Relaxed structures from a DFT study of interstitial Fe at the 90° Shockley partial in Si (Fd-3m)

They can include metastable forms and reference structures, such as a clean host or a free molecule. Learned potentials proposed many of the starting structures, and made any amorphous part.

The defect in the dipole's cell (FeSi576, net moment 2 μB), relaxed in r2SCAN:
577
Lattice="18.8433 -18.9121 -0.0004 21.0148 18.9121 -0.0003 0 0 15.3992" pbc="T T T"
Si 23.084 -12.99 0.045
Si 18.672 -12.201 0.042
Si 25.257 -12.156 0.035
Si 11.93 -9.847 0.035
Si 14.169 -9.047 0.002
Si 9.705 -5.786 0.049
Si 30.719 5.797 0.049
Si 26.255 9.058 0.002
Si 21.785 9.852 -0.002
Si 28.494 9.859 0.035
Si 15.168 12.17 0.041
Si 21.753 12.213 0.043
Si 17.341 13.003 0.047
Si 21.007 -16.151 0.106
Si 16.555 -15.347 0.097
Si 16.456 -12.987 0.052
Si 7.475 -6.654 0.055
Si 9.695 -3.37 0.07
Si 31.766 -2.889 0.134
Si 5.066 -2.748 0.113
Si 35.359 2.76 0.112
Si 8.647 2.897 0.128
Si 30.73 3.381 0.07
Si 4.34 3.569 0.104
Si 32.95 6.666 0.054
Si 23.968 12.999 0.052
Si 17.24 15.356 0.104
Si 23.869 15.359 0.097
Si 19.417 16.163 0.107
Si 37.945 -0.392 0.199
Si 2.48 0.404 0.199
Si 4.738 -0.392 0.265
Si 35.687 0.404 0.264
Si 31.347 -0.604 0.528
Si 9.09 0.619 0.534
Si 29.082 -0.593 1.411
Si 11.36 0.628 1.422
Si 15.745 -0.395 1.687
Si 22.416 -0.384 1.748
Si 18.008 0.396 1.748
Si 24.679 0.404 1.687
Si 26.323 -5.942 1.833
Fe 28.554 -5.238 1.822
Si 26.436 -3.584 1.8
Si 13.149 -3.472 1.823
Si 19.903 -3.539 1.822
Si 28.646 -2.859 1.794
Si 15.45 -2.74 1.816
Si 22.14 -2.733 1.811
Si 18.286 2.746 1.811
Si 24.974 2.75 1.816
Si 11.776 2.91 1.782
Si 27.275 3.483 1.823
Si 13.991 3.596 1.799
Si 20.523 3.551 1.822
Si 14.054 5.934 1.839
Si 15.295 -9.837 1.931
Si 21.945 -9.846 1.916
Si 28.519 -9.802 1.86
Si 17.527 -9.053 1.918
Si 24.144 -9.047 1.904
Si 30.74 -6.784 1.856
Si 17.56 -6.69 1.874
Si 24.131 -6.704 1.862
Si 13.085 -5.853 1.879
Si 19.793 -5.898 1.864
Si 20.631 5.911 1.864
Si 27.339 5.864 1.88
Si 16.259 6.704 1.862
Si 22.864 6.702 1.874
Si 9.686 6.795 1.857
Si 16.281 9.048 1.905
Si 22.898 9.065 1.918
Si 11.894 9.813 1.862
Si 25.13 9.848 1.931
Si 18.477 9.855 1.917
Si 17.694 -16.141 2.03
Si 19.891 -15.349 2.023
Si 13.092 -13.015 1.985
Si 19.786 -12.993 1.973
Si 15.319 -12.207 1.971
Si 21.983 -12.199 1.964
Si 10.814 -9.024 1.961
Si 10.827 -6.619 1.962
Si 32.913 -5.972 1.967
Si 6.318 -5.885 1.985
Si 32.859 -3.645 2.038
Si 6.244 -3.513 2.024
Si 34.987 -2.755 2.04
Si 8.465 -2.648 2.031
Si 31.961 2.66 2.032
Si 5.438 2.769 2.04
Si 34.181 3.525 2.024
Si 7.567 3.66 2.041
Si 7.507 5.992 1.967
Si 29.597 6.63 1.962
Si 29.61 9.035 1.961
Si 18.442 12.21 1.964
Si 25.106 12.219 1.971
Si 20.639 13.005 1.974
Si 20.532 15.36 2.024
Si 22.73 16.153 2.03
Si 1.409 -0.399 2.118
Si 39.016 0.411 2.117
Si 34.621 -0.408 2.214
Si 5.805 0.422 2.214
Si 8.085 -0.311 2.394
Si 32.34 0.323 2.395
Si 12.374 -0.304 3.417
Si 28.049 0.311 3.418
Si 25.755 -0.397 3.587
Si 14.669 0.406 3.587
Si 29.637 -3.741 3.741
Si 16.553 -3.538 3.747
Si 23.208 -3.526 3.739
Si 18.815 -2.749 3.743
Si 25.433 -2.74 3.718
Si 12.025 -2.645 3.74
Si 19.084 -0.398 3.679
Si 21.34 0.41 3.679
Si 14.998 2.749 3.716
Si 28.399 2.655 3.74
Si 21.61 2.761 3.743
Si 17.22 3.54 3.739
Si 23.872 3.549 3.747
Si 10.774 3.758 3.733
Si 18.639 -9.84 3.848
Si 25.231 -9.823 3.836
Si 20.854 -9.047 3.837
Si 27.428 -9.048 3.784
Si 14.198 -6.666 3.809
Si 20.882 -6.688 3.795
Si 27.422 -6.731 3.769
Si 29.657 -6.067 3.798
Si 16.453 -5.901 3.794
Si 23.095 -5.881 3.791
Si 17.324 5.897 3.782
Si 23.971 5.912 3.794
Si 10.78 6.063 3.771
Si 12.998 6.742 3.767
Si 19.539 6.701 3.793
Si 26.226 6.677 3.809
Si 13 9.063 3.784
Si 19.571 9.059 3.836
Si 15.197 9.838 3.833
Si 21.785 9.853 3.848
Si 16.555 -15.347 3.947
Si 16.456 -12.988 3.901
Si 23.084 -12.991 3.895
Si 18.672 -12.201 3.892
Si 25.257 -12.157 3.886
Si 11.93 -9.848 3.885
Si 14.169 -9.047 3.851
Si 7.475 -6.654 3.905
Si 9.705 -5.786 3.899
Si 9.695 -3.37 3.92
Si 30.728 3.381 3.919
Si 30.718 5.797 3.899
Si 32.949 6.665 3.904
Si 26.255 9.058 3.851
Si 28.494 9.859 3.885
Si 15.168 12.172 3.882
Si 21.753 12.213 3.892
Si 17.342 13.003 3.895
Si 23.969 13 3.902
Si 23.869 15.359 3.947
Si 21.007 -16.151 3.956
Si 31.771 -2.895 3.971
Si 5.066 -2.747 3.962
Si 37.945 -0.392 4.049
Si 2.48 0.404 4.049
Si 35.359 2.759 3.962
Si 8.648 2.897 3.978
Si 4.34 3.569 3.954
Si 17.241 15.356 3.954
Si 19.417 16.163 3.957
Si 4.738 -0.392 4.115
Si 35.688 0.404 4.115
Si 31.332 -0.616 4.383
Si 9.09 0.619 4.384
Si 29.062 -0.623 5.273
Si 11.36 0.628 5.272
Si 15.745 -0.395 5.537
Si 24.678 0.407 5.536
Si 28.637 -2.902 5.638
Si 22.416 -0.384 5.598
Si 18.007 0.396 5.598
Si 11.777 2.91 5.632
Si 13.991 3.597 5.648
Si 28.519 -9.798 5.71
Si 30.751 -6.793 5.727
Si 17.559 -6.69 5.724
Si 24.17 -6.692 5.713
Si 13.085 -5.853 5.729
Si 19.791 -5.898 5.715
Si 26.373 -5.915 5.684
Si 26.426 -3.581 5.655
Si 13.149 -3.473 5.673
Si 19.902 -3.539 5.672
Si 15.45 -2.741 5.665
Si 22.139 -2.733 5.66
Si 18.286 2.745 5.66
Si 24.974 2.752 5.666
Si 27.275 3.483 5.673
Si 20.523 3.552 5.672
Si 14.053 5.936 5.688
Si 20.631 5.911 5.713
Si 27.339 5.864 5.729
Si 16.259 6.705 5.711
Si 22.864 6.702 5.724
Si 9.686 6.798 5.707
Si 11.903 9.803 5.71
Si 13.091 -13.016 5.835
Si 19.787 -12.992 5.823
Si 15.318 -12.208 5.82
Si 21.984 -12.197 5.814
Si 15.294 -9.837 5.781
Si 21.949 -9.843 5.766
Si 17.526 -9.054 5.768
Si 10.814 -9.024 5.811
Si 24.145 -9.036 5.754
Si 10.827 -6.619 5.812
Si 32.926 -5.978 5.817
Si 6.318 -5.885 5.835
Si 7.508 5.992 5.817
Si 29.597 6.63 5.812
Si 16.28 9.049 5.753
Si 29.61 9.035 5.811
Si 22.898 9.065 5.768
Si 25.13 9.849 5.781
Si 18.476 9.855 5.766
Si 18.44 12.21 5.814
Si 25.106 12.219 5.821
Si 20.638 13.004 5.824
Si 17.695 -16.141 5.88
Si 19.892 -15.348 5.873
Si 32.854 -3.648 5.887
Si 6.244 -3.513 5.874
Si 34.984 -2.757 5.888
Si 8.465 -2.648 5.881
Si 31.959 2.657 5.88
Si 5.438 2.769 5.889
Si 34.18 3.524 5.873
Si 7.567 3.66 5.891
Si 20.532 15.36 5.874
Si 22.73 16.153 5.88
Si 1.409 -0.399 5.968
Si 39.016 0.411 5.967
Si 34.619 -0.41 6.063
Si 5.805 0.422 6.063
Si 8.085 -0.31 6.244
Si 32.337 0.319 6.24
Si 12.375 -0.304 7.267
Si 28.05 0.314 7.267
Si 25.754 -0.393 7.437
Si 14.669 0.406 7.436
Si 19.083 -0.398 7.529
Si 21.339 0.411 7.529
Si 27.422 -9.047 7.637
Si 20.886 -6.689 7.643
Si 27.423 -6.727 7.614
Si 29.641 -6.049 7.626
Si 16.452 -5.901 7.644
Si 23.1 -5.885 7.631
Si 29.648 -3.745 7.585
Si 16.552 -3.538 7.597
Si 23.201 -3.528 7.59
Si 18.814 -2.749 7.593
Si 25.422 -2.735 7.569
Si 12.025 -2.646 7.59
Si 14.998 2.749 7.564
Si 28.399 2.656 7.59
Si 21.61 2.762 7.593
Si 17.221 3.54 7.589
Si 23.871 3.55 7.596
Si 10.774 3.758 7.583
Si 17.324 5.897 7.631
Si 23.971 5.913 7.644
Si 10.78 6.063 7.62
Si 12.999 6.739 7.618
Si 19.539 6.701 7.643
Si 13.002 9.06 7.639
Si 23.083 -12.991 7.745
Si 18.671 -12.201 7.742
Si 25.256 -12.158 7.735
Si 11.93 -9.848 7.735
Si 18.639 -9.841 7.697
Si 25.226 -9.824 7.684
Si 14.169 -9.047 7.701
Si 20.854 -9.047 7.686
Si 14.198 -6.666 7.659
Si 9.705 -5.786 7.749
Si 30.719 5.797 7.748
Si 26.226 6.677 7.658
Si 19.57 9.059 7.686
Si 26.255 9.058 7.701
Si 15.199 9.835 7.684
Si 21.785 9.853 7.698
Si 28.494 9.859 7.735
Si 15.172 12.168 7.739
Si 21.753 12.213 7.742
Si 17.343 13.003 7.746
Si 21.007 -16.151 7.806
Si 16.555 -15.348 7.797
Si 16.456 -12.988 7.751
Si 7.475 -6.654 7.754
Si 9.695 -3.37 7.769
Si 31.775 -2.886 7.826
Si 5.066 -2.747 7.812
Si 35.358 2.759 7.811
Si 8.647 2.897 7.828
Si 30.729 3.38 7.768
Si 4.34 3.569 7.804
Si 32.949 6.665 7.754
Si 23.968 13 7.751
Si 17.239 15.356 7.804
Si 23.869 15.359 7.797
Si 19.416 16.163 7.807
Si 37.944 -0.392 7.898
Si 2.481 0.404 7.899
Si 4.738 -0.392 7.965
Si 35.686 0.403 7.964
Si 31.334 -0.608 8.233
Si 9.09 0.619 8.234
Si 29.063 -0.618 9.122
Si 11.36 0.628 9.122
Si 15.745 -0.395 9.387
Si 22.416 -0.384 9.447
Si 18.007 0.396 9.448
Si 24.678 0.409 9.386
Si 26.37 -5.923 9.536
Si 26.432 -3.585 9.498
Si 13.149 -3.472 9.523
Si 19.9 -3.539 9.522
Si 28.646 -2.899 9.484
Si 15.45 -2.74 9.516
Si 22.135 -2.733 9.51
Si 18.286 2.746 9.51
Si 24.974 2.754 9.515
Si 11.776 2.91 9.482
Si 27.275 3.484 9.522
Si 13.992 3.594 9.498
Si 20.522 3.552 9.522
Si 14.055 5.932 9.537
Si 15.295 -9.837 9.631
Si 21.947 -9.843 9.616
Si 28.519 -9.796 9.561
Si 17.527 -9.053 9.617
Si 24.143 -9.036 9.604
Si 30.739 -6.788 9.558
Si 17.56 -6.69 9.573
Si 24.165 -6.692 9.561
Si 13.085 -5.853 9.579
Si 19.793 -5.899 9.563
Si 20.631 5.911 9.563
Si 27.339 5.864 9.579
Si 16.259 6.703 9.562
Si 22.864 6.702 9.574
Si 9.686 6.8 9.557
Si 16.282 9.048 9.605
Si 22.897 9.065 9.618
Si 11.903 9.808 9.561
Si 25.129 9.849 9.631
Si 18.477 9.855 9.616
Si 17.694 -16.141 9.729
Si 19.892 -15.348 9.723
Si 13.092 -13.016 9.685
Si 19.786 -12.992 9.673
Si 15.319 -12.208 9.67
Si 21.984 -12.197 9.663
Si 10.814 -9.024 9.661
Si 10.827 -6.619 9.662
Si 32.917 -5.98 9.666
Si 6.318 -5.885 9.685
Si 32.855 -3.648 9.74
Si 6.244 -3.513 9.724
Si 34.985 -2.758 9.739
Si 8.465 -2.648 9.731
Si 31.959 2.659 9.73
Si 5.438 2.769 9.739
Si 34.18 3.524 9.723
Si 7.567 3.661 9.741
Si 7.508 5.992 9.666
Si 29.597 6.63 9.661
Si 29.61 9.035 9.661
Si 18.442 12.209 9.664
Si 25.106 12.22 9.67
Si 20.639 13.004 9.674
Si 20.532 15.36 9.723
Si 22.729 16.153 9.73
Si 1.41 -0.399 9.817
Si 39.016 0.411 9.816
Si 34.619 -0.41 9.913
Si 5.805 0.422 9.913
Si 8.085 -0.311 10.093
Si 32.338 0.321 10.093
Si 12.375 -0.304 11.117
Si 28.05 0.314 11.117
Si 25.755 -0.393 11.285
Si 14.669 0.406 11.287
Si 29.647 -3.745 11.436
Si 16.553 -3.538 11.447
Si 23.201 -3.528 11.438
Si 18.814 -2.749 11.444
Si 25.421 -2.735 11.41
Si 12.025 -2.646 11.44
Si 19.084 -0.398 11.379
Si 21.34 0.411 11.379
Si 14.998 2.75 11.415
Si 28.4 2.656 11.439
Si 21.61 2.762 11.443
Si 17.221 3.54 11.439
Si 23.872 3.55 11.447
Si 10.773 3.758 11.432
Si 18.639 -9.84 11.547
Si 25.226 -9.824 11.533
Si 20.854 -9.047 11.536
Si 27.422 -9.047 11.489
Si 14.198 -6.666 11.508
Si 20.885 -6.688 11.492
Si 27.423 -6.727 11.467
Si 29.641 -6.05 11.466
Si 16.453 -5.9 11.493
Si 23.099 -5.885 11.481
Si 17.324 5.897 11.482
Si 23.971 5.913 11.494
Si 10.779 6.063 11.47
Si 13 6.736 11.466
Si 19.539 6.701 11.493
Si 26.226 6.678 11.508
Si 13.004 9.055 11.485
Si 19.57 9.06 11.537
Si 15.198 9.835 11.534
Si 21.785 9.852 11.548
Si 16.555 -15.347 11.646
Si 16.456 -12.988 11.601
Si 23.083 -12.991 11.595
Si 18.672 -12.2 11.592
Si 25.256 -12.158 11.585
Si 11.93 -9.847 11.585
Si 14.169 -9.047 11.551
Si 7.475 -6.654 11.604
Si 9.705 -5.786 11.599
Si 9.695 -3.37 11.619
Si 30.729 3.382 11.618
Si 30.719 5.798 11.598
Si 32.95 6.666 11.604
Si 26.255 9.059 11.551
Si 28.494 9.859 11.585
Si 15.17 12.17 11.585
Si 21.753 12.213 11.593
Si 17.343 13.003 11.595
Si 23.969 12.999 11.601
Si 23.869 15.359 11.647
Si 21.007 -16.151 11.656
Si 31.774 -2.887 11.679
Si 5.066 -2.747 11.662
Si 37.946 -0.392 11.747
Si 2.48 0.404 11.749
Si 35.359 2.759 11.661
Si 8.647 2.897 11.678
Si 4.34 3.569 11.654
Si 17.239 15.355 11.655
Si 19.416 16.163 11.657
Si 4.737 -0.392 11.814
Si 35.689 0.404 11.812
Si 31.334 -0.608 12.084
Si 9.09 0.619 12.084
Si 29.063 -0.62 12.972
Si 11.36 0.628 12.972
Si 15.745 -0.395 13.236
Si 24.681 0.406 13.237
Si 26.426 -3.581 13.34
Si 28.637 -2.901 13.333
Si 22.417 -0.384 13.297
Si 18.008 0.396 13.298
Si 11.776 2.91 13.331
Si 13.991 3.596 13.349
Si 28.519 -9.797 13.412
Si 30.754 -6.803 13.385
Si 17.559 -6.69 13.423
Si 24.168 -6.692 13.408
Si 13.085 -5.853 13.429
Si 19.792 -5.898 13.412
Si 26.371 -5.914 13.386
Si 13.149 -3.472 13.373
Si 19.903 -3.539 13.372
Si 15.45 -2.74 13.366
Si 22.139 -2.733 13.361
Si 18.286 2.745 13.36
Si 24.975 2.751 13.365
Si 27.275 3.485 13.371
Si 20.523 3.552 13.372
Si 14.053 5.935 13.389
Si 20.631 5.911 13.413
Si 27.339 5.865 13.428
Si 16.259 6.705 13.412
Si 22.864 6.702 13.424
Si 9.685 6.798 13.407
Si 11.906 9.795 13.41
Si 13.092 -13.015 13.534
Si 19.787 -12.992 13.523
Si 15.319 -12.207 13.52
Si 21.984 -12.197 13.513
Si 15.295 -9.837 13.48
Si 21.949 -9.843 13.466
Si 17.527 -9.053 13.467
Si 10.815 -9.024 13.511
Si 24.145 -9.035 13.454
Si 10.827 -6.619 13.512
Si 32.924 -5.979 13.518
Si 6.318 -5.885 13.535
Si 7.508 5.992 13.516
Si 29.597 6.63 13.511
Si 16.28 9.049 13.455
Si 29.61 9.035 13.511
Si 22.898 9.065 13.468
Si 25.13 9.848 13.481
Si 18.476 9.855 13.467
Si 18.44 12.21 13.515
Si 25.106 12.219 13.52
Si 20.638 13.004 13.523
Si 17.695 -16.141 13.579
Si 19.892 -15.348 13.573
Si 32.85 -3.648 13.594
Si 6.244 -3.513 13.574
Si 34.982 -2.758 13.59
Si 8.465 -2.648 13.581
Si 31.96 2.661 13.579
Si 5.438 2.769 13.589
Si 34.181 3.526 13.573
Si 7.567 3.66 13.59
Si 20.532 15.36 13.573
Si 22.73 16.153 13.58
Si 1.409 -0.399 13.667
Si 39.015 0.411 13.667
Si 34.624 -0.41 13.76
Si 5.805 0.422 13.763
Si 8.085 -0.311 13.943
Si 32.346 0.325 13.937
Si 12.374 -0.304 14.967
Si 28.047 0.319 14.959
Si 25.756 -0.397 15.137
Si 14.669 0.406 15.137
Si 19.084 -0.398 15.229
Si 21.34 0.41 15.229
Si 27.429 -9.044 15.342
Si 20.883 -6.688 15.341
Si 27.42 -6.726 15.309
Si 29.664 -6.064 15.284
Si 16.453 -5.9 15.343
Si 23.096 -5.881 15.323
Si 29.646 -3.753 15.272
Si 16.553 -3.538 15.297
Si 23.209 -3.525 15.29
Si 18.815 -2.749 15.293
Si 25.434 -2.742 15.263
Si 12.025 -2.645 15.289
Si 14.998 2.749 15.265
Si 28.399 2.66 15.289
Si 21.61 2.761 15.293
Si 17.22 3.54 15.289
Si 23.872 3.549 15.296
Si 10.773 3.758 15.282
Si 17.324 5.897 15.331
Si 23.971 5.912 15.344
Si 10.78 6.062 15.319
Si 12.998 6.741 15.319
Si 19.539 6.701 15.343
Si 13 9.061 15.343
Si 18.639 -9.84 15.397
Si 25.232 -9.822 15.381
Si 20.854 -9.047 15.385
Si 14.198 -6.666 15.358
Si 26.226 6.677 15.358
Si 19.57 9.059 15.386
Si 15.197 9.836 15.386
